Relaxed surfaces of MoRu (Cmmm)

Miller indices refer to the conventional cell with roughly a = 6.1 Å, b = 6.8 Å, c = 2.9 Å. A slab's termination, or an adsorbate's site, needn't be the most stable one. Unless it was free, the lattice is the bulk crystal's, which may come from another functional.

A (110) slab (4 Mo and 4 Ru atoms), relaxed in RPBE:
8
Lattice="2.8906 0 0 0 4.5754 0 0 0 21.7387" pbc="T T F"
Ru 1.445 3.059 7.494
Mo 0 0.807 7.671
Mo 0 3.738 9.553
Ru 1.445 1.433 9.847
Ru 1.445 3.593 11.892
Mo 0 1.289 12.185
Mo 0 4.22 14.068
Ru 1.445 1.968 14.245

A (110) slab with CO added as an adsorbate (1 C, 8 Mo, 1 O and 8 Ru atoms), relaxed in RPBE with the first 8 atoms held:
18
Lattice="2.8906 4.5754 0 -2.8906 4.5754 0 0 0 21.7387" pbc="T T F"
Ru -1.445 3.059 6.244
Ru 1.445 3.059 6.244
Mo 0 0.807 6.421
Mo 0 5.382 6.421
Mo 0 3.738 8.303
Mo 0 8.313 8.303
Ru -1.445 6.008 8.597
Ru 1.445 6.008 8.597
Ru -1.445 3.571 10.643
Ru 1.446 3.613 10.645
Mo 0.011 1.286 10.93
Mo -0.01 5.861 10.931
Mo -0.005 4.218 12.807
Mo 0.003 8.795 12.807
Ru -1.446 6.543 12.974
Ru 1.444 6.554 13.127
C 1.435 5.955 14.926
O 1.428 5.628 16.047

A (110) slab with CO added as an adsorbate (1 C, 8 Mo, 1 O and 8 Ru atoms), relaxed in RPBE with the first 8 atoms held:
18
Lattice="2.8906 4.5754 0 -2.8906 4.5754 0 0 0 21.7387" pbc="T T F"
Ru -1.445 3.059 6.244
Ru 1.445 3.059 6.244
Mo 0 0.807 6.421
Mo 0 5.382 6.421
Mo 0 3.738 8.303
Mo 0 8.313 8.303
Ru -1.445 6.008 8.597
Ru 1.445 6.008 8.597
Ru -1.459 3.601 10.634
Ru 1.459 3.603 10.633
Mo 0.001 1.337 10.912
Mo 0.002 5.836 10.955
Mo -0.002 8.832 12.762
Mo -0.003 4.218 12.906
Ru -1.428 6.559 13.046
Ru 1.428 6.556 13.049
C 0.005 5.673 14.493
O -0.002 6.018 15.638
